Relaxed structures: P42/mmc PtS(112) on R-3m CaGa2As2(10-14)

2 cells of PtS(112) on 2 of CaGa2As2(10-14), with [11-1] along [1-210]; the film is strained by +1.3% and −3.6% in the plane and +1.3% along its normal. The learned potential PET-MAD placed the film on the substrate, for up to three pairs of terminations. DFT then relaxed up to 6 Å on each side of the interface, with the rest of the substrate held and the rest of the film rigid, and the same atoms of each slab alone.

The interface (32 As, 16 Ca, 32 Ga, 48 Pt and 48 S atoms), relaxed in r2SCAN+rVV10:
176
Lattice="7.9522 0 0 0 9.4823 0 0 0 60.48" pbc="T T F"
Ga 1.987 3.596 7.719
Ga 5.963 3.596 7.719
As 3.975 5.048 7.701
As 7.951 5.048 7.701
As 3.974 9.4 7.819
As 7.95 9.4 7.819
Ca 1.985 7.285 7.859
Ca 5.961 7.285 7.859
Ga 1.987 1.243 8.386
Ga 5.963 1.243 8.386
Ga 0.003 5.274 10.277
Ga 3.979 5.274 10.277
As 1.99 6.713 10.773
As 5.966 6.713 10.773
Ca 0 8.961 10.811
Ca 3.976 8.961 10.811
As 1.99 1.693 10.922
As 5.966 1.693 10.922
Ga 0.001 3.135 11.434
Ga 3.977 3.135 11.434
Ga 1.988 6.947 13.265
Ga 5.964 6.947 13.265
As 0 8.395 13.776
As 3.976 8.395 13.776
Ca 1.988 1.146 13.851
Ca 5.964 1.146 13.851
As 0 3.379 13.927
As 3.976 3.379 13.927
Ga 1.988 4.827 14.438
Ga 5.964 4.827 14.438
Ga 0 8.614 16.278
Ga 3.976 8.614 16.278
As 1.988 0.58 16.788
As 5.964 0.58 16.788
Ca 0 2.813 16.864
Ca 3.976 2.813 16.864
As 1.988 5.047 16.94
As 5.964 5.047 16.94
Ga 0 6.494 17.451
Ga 3.976 6.494 17.451
Ga 1.988 0.799 19.291
Ga 5.964 0.799 19.291
As 0 2.247 19.801
As 3.976 2.247 19.801
Ca 1.988 4.481 19.877
Ca 5.964 4.481 19.877
As 0 6.714 19.953
As 3.976 6.714 19.953
Ga 1.988 8.162 20.464
Ga 5.964 8.162 20.464
Ga 0 2.467 22.303
Ga 3.976 2.467 22.303
As 1.988 3.914 22.814
As 5.964 3.914 22.814
Ca 0 6.148 22.89
Ca 3.976 6.148 22.89
As 1.988 8.381 22.966
As 5.964 8.381 22.966
Ga 0 0.346 23.477
Ga 3.976 0.346 23.477
Ga 1.984 4.131 25.328
Ga 5.966 4.122 25.325
As 7.941 5.61 25.687
As 3.984 5.578 25.782
Ca 2.012 7.803 25.937
As 7.945 0.524 25.963
Ca 5.938 7.812 25.957
As 3.979 0.549 26.053
Ga 1.965 1.96 26.47
Ga 5.982 1.974 26.515
Ga 7.95 6.069 28.076
Ga 4.006 6.05 28.254
Ca 0.045 0.114 28.905
As 1.962 2.499 28.95
As 1.973 7.308 28.874
As 6.076 2.552 29.03
As 6.011 7.363 28.957
Ga 4.013 3.895 29.271
Ga 0.049 4.05 29.314
Ca 3.992 0.177 29.394
Pt 5.825 6.487 31.291
Pt 1.827 6.776 31.281
Pt 5.852 1.646 31.353
Pt 1.855 1.885 31.361
S 7.895 5.356 31.364
S 3.913 7.809 31.439
S 7.908 0.545 31.491
S 3.926 2.957 31.473
S 5.565 0.59 33.441
S 1.589 2.947 33.446
Pt 7.568 4.223 33.399
S 5.563 5.387 33.358
S 1.594 7.647 33.442
Pt 3.608 4.102 33.45
Pt 3.593 8.824 33.481
Pt 7.583 8.924 33.487
S 7.16 2.99 35.343
Pt 5.172 6.532 35.347
S 3.187 0.584 35.389
Pt 1.185 1.77 35.373
Pt 5.164 1.796 35.361
S 3.201 5.316 35.371
Pt 1.197 6.483 35.376
S 7.173 7.692 35.381
S 0.81 0.58 37.327
S 4.787 2.947 37.326
Pt 2.8 4.132 37.327
Pt 6.774 4.135 37.325
S 0.81 5.321 37.327
S 4.787 7.688 37.326
Pt 2.8 8.873 37.327
Pt 6.774 8.876 37.325
S 6.346 0.576 39.267
Pt 0.381 1.765 39.266
Pt 4.359 1.762 39.268
S 2.369 2.95 39.268
S 6.346 5.317 39.267
Pt 0.381 6.506 39.266
Pt 4.359 6.503 39.268
S 2.369 7.691 39.268
S 3.928 0.58 41.209
S 7.905 2.947 41.208
Pt 1.94 4.135 41.207
Pt 5.918 4.132 41.209
S 3.928 5.321 41.209
S 7.905 7.688 41.208
Pt 1.94 8.876 41.207
Pt 5.918 8.873 41.209
S 1.512 0.576 43.15
Pt 3.499 1.765 43.148
Pt 7.477 1.762 43.15
S 5.487 2.95 43.15
S 1.512 5.317 43.15
Pt 3.499 6.506 43.148
Pt 7.477 6.503 43.15
S 5.487 7.691 43.15
S 7.046 0.58 45.091
S 3.071 2.947 45.091
Pt 1.084 4.132 45.091
Pt 5.058 4.135 45.089
S 7.046 5.321 45.091
S 3.071 7.688 45.091
Pt 1.084 8.873 45.091
Pt 5.058 8.876 45.089
S 4.631 0.576 47.032
Pt 2.643 1.762 47.032
Pt 6.617 1.765 47.03
S 0.653 2.95 47.032
S 4.631 5.317 47.032
Pt 2.643 6.503 47.032
Pt 6.617 6.506 47.03
S 0.653 7.691 47.032
Pt 4.205 4.107 48.946
Pt 0.228 4.155 48.946
Pt 4.205 8.848 48.946
Pt 0.228 8.896 48.946
S 2.231 0.57 48.966
S 6.207 2.954 48.965
S 2.231 5.311 48.966
S 6.207 7.695 48.965
S 7.758 0.6 50.876
S 3.781 2.916 50.872
S 7.758 5.341 50.876
S 3.781 7.657 50.872
Pt 1.82 1.718 50.965
Pt 5.8 1.802 50.966
Pt 1.82 6.459 50.965
Pt 5.8 6.544 50.966
Pt 7.148 3.917 52.503
Pt 3.173 4.335 52.503
Pt 7.148 8.659 52.503
Pt 3.173 9.076 52.503
S 5.241 0.489 52.807
S 1.267 3.026 52.811
S 5.241 5.23 52.807
S 1.267 7.767 52.811

The strained slab of P42/mmc PtS(112) alone (48 Pt and 48 S atoms), relaxed in r2SCAN+rVV10:
96
Lattice="7.9522 0 0 0 9.4823 0 0 0 34.56" pbc="T T F"
S 0.104 0.638 6.624
S 4.08 2.878 6.624
S 0.104 5.379 6.624
S 4.08 7.619 6.624
Pt 2.147 1.58 6.918
Pt 6.123 1.936 6.918
Pt 2.147 6.321 6.918
Pt 6.123 6.677 6.918
Pt 7.536 4.081 8.483
Pt 3.559 4.176 8.483
Pt 7.536 8.822 8.483
Pt 3.559 8.918 8.483
S 5.586 0.543 8.563
S 1.61 2.973 8.563
S 5.586 5.285 8.563
S 1.61 7.714 8.563
S 3.195 0.584 10.488
Pt 5.205 1.718 10.505
Pt 1.229 1.798 10.506
S 7.171 2.933 10.487
S 3.195 5.325 10.488
Pt 1.229 6.54 10.505
Pt 5.205 6.46 10.505
S 7.171 7.674 10.487
S 0.807 0.575 12.43
S 4.784 2.942 12.43
Pt 2.797 4.128 12.43
Pt 6.771 4.131 12.428
S 0.807 5.316 12.43
S 4.784 7.683 12.43
Pt 2.797 8.869 12.43
Pt 6.771 8.872 12.428
S 6.344 0.572 14.371
Pt 0.378 1.76 14.369
Pt 4.356 1.757 14.371
S 2.366 2.946 14.371
S 6.344 5.313 14.371
Pt 0.378 6.501 14.369
Pt 4.356 6.498 14.371
S 2.366 7.687 14.371
S 3.925 0.575 16.312
S 7.903 2.942 16.312
Pt 1.937 4.131 16.311
Pt 5.915 4.128 16.312
S 3.925 5.316 16.312
S 7.903 7.683 16.312
Pt 1.937 8.872 16.311
Pt 5.915 8.869 16.312
S 1.51 0.572 18.253
Pt 3.496 1.76 18.252
Pt 7.474 1.757 18.253
S 5.484 2.946 18.253
S 1.51 5.313 18.253
Pt 3.496 6.501 18.252
Pt 7.474 6.498 18.253
S 5.484 7.687 18.253
S 7.043 0.575 20.194
S 3.069 2.942 20.194
Pt 1.081 4.128 20.194
Pt 5.055 4.131 20.193
S 7.043 5.316 20.194
S 3.069 7.683 20.194
Pt 1.081 8.869 20.194
Pt 5.055 8.872 20.193
S 4.628 0.572 22.135
Pt 2.641 1.757 22.135
Pt 6.614 1.76 22.134
S 0.65 2.946 22.135
S 4.628 5.313 22.135
Pt 2.641 6.498 22.135
Pt 6.614 6.501 22.134
S 0.65 7.687 22.135
Pt 4.203 4.103 24.049
Pt 0.226 4.151 24.05
Pt 4.203 8.844 24.049
Pt 0.226 8.892 24.05
S 2.228 0.565 24.069
S 6.205 2.95 24.069
S 2.228 5.307 24.069
S 6.205 7.691 24.069
S 7.755 0.595 25.98
S 3.779 2.911 25.975
S 7.755 5.337 25.98
S 3.779 7.652 25.975
Pt 1.818 1.714 26.069
Pt 5.797 1.798 26.069
Pt 1.818 6.455 26.069
Pt 5.797 6.539 26.069
Pt 7.145 3.913 27.607
Pt 3.17 4.331 27.606
Pt 7.145 8.654 27.607
Pt 3.17 9.072 27.606
S 5.239 0.484 27.91
S 1.264 3.021 27.914
S 5.239 5.226 27.91
S 1.264 7.762 27.914
